Relaxed structures: AlP/GaAs0.8125P0.1875 on In0.3125Al0.6875P(001)

Each layer is strained to the substrate's lattice, and an alloy is one quasirandom cell.

A superlattice of the two layers (Al24As20Ga24P28), relaxed in r2SCAN:
96
Lattice="7.9125 0 0 0 7.9125 0 0 0 32.8459" pbc="T T T"
Al 0 3.96 0.674
Al 3.956 4 0.653
Al 0 7.908 0.674
Al 3.956 7.869 0.653
P 1.984 3.965 1.994
P 5.929 3.965 1.994
P 1.984 7.904 1.994
P 5.929 7.904 1.994
Al 1.986 1.978 3.318
Al 5.927 1.978 3.318
Al 1.977 5.934 3.334
Al 5.936 5.934 3.334
P 0 1.978 4.643
P 3.956 1.978 4.656
P 0 5.934 4.662
P 3.956 5.934 4.661
Al 0 0.004 5.984
Al 3.956 0.001 5.987
Al 0 3.952 5.984
Al 3.956 3.955 5.987
P 1.977 0.001 7.315
P 5.935 0.001 7.315
P 1.977 3.955 7.315
P 5.935 3.955 7.315
Al 1.978 1.978 8.646
Al 5.934 1.978 8.646
Al 1.978 5.934 8.644
Al 5.935 5.934 8.644
P 0 1.978 9.974
P 3.956 1.978 9.975
P 0 5.934 9.973
P 3.956 5.934 9.975
Al 0 0 11.303
Al 3.956 0.001 11.306
Al 0 3.956 11.303
Al 3.956 3.955 11.306
P 1.976 0.002 12.634
P 5.936 0.002 12.634
P 1.976 3.954 12.634
P 5.936 3.954 12.634
Al 1.972 1.978 13.965
Al 5.94 1.978 13.965
Al 1.976 5.934 13.957
Al 5.936 5.934 13.957
P 0 1.978 15.3
P 3.956 1.978 15.279
P 0 5.934 15.278
P 3.956 5.934 15.276
Ga 3.956 0 16.608
Ga 0 3.968 16.624
Ga 3.956 3.957 16.608
Ga 0 7.901 16.624
As 1.984 3.966 18.041
As 5.928 3.966 18.041
As 1.984 7.902 18.041
As 5.928 7.902 18.041
Ga 1.976 1.978 19.443
Ga 5.937 1.978 19.443
Ga 2.02 5.934 19.483
Ga 5.893 5.934 19.483
As 0 1.978 20.874
As 3.956 1.978 20.852
As 0 5.934 20.873
P 3.956 5.934 20.853
Ga 3.956 4.001 22.227
Ga 3.956 7.868 22.227
Ga 0 3.959 22.298
Ga 0 7.91 22.298
As 2.004 3.963 23.685
As 5.909 3.963 23.685
As 2.004 7.905 23.685
As 5.909 7.905 23.685
Ga 2.033 1.978 25.104
Ga 5.879 1.978 25.104
Ga 2.027 5.934 25.115
Ga 5.885 5.934 25.115
As 0 1.978 26.483
P 3.956 1.978 26.484
As 0 5.934 26.482
P 3.956 5.934 26.486
Ga 3.956 0.001 27.817
Ga 3.956 3.956 27.817
Ga 0 3.964 27.904
Ga 0 7.905 27.904
As 2.005 3.964 29.283
As 5.908 3.964 29.284
As 2.005 7.904 29.283
As 5.908 7.904 29.284
Ga 1.993 1.978 30.689
Ga 5.92 1.978 30.689
Ga 2.036 5.934 30.727
Ga 5.876 5.934 30.727
As 0 1.978 32.1
As 3.956 1.978 32.128
As 0 5.934 32.096
P 3.956 5.934 32.123
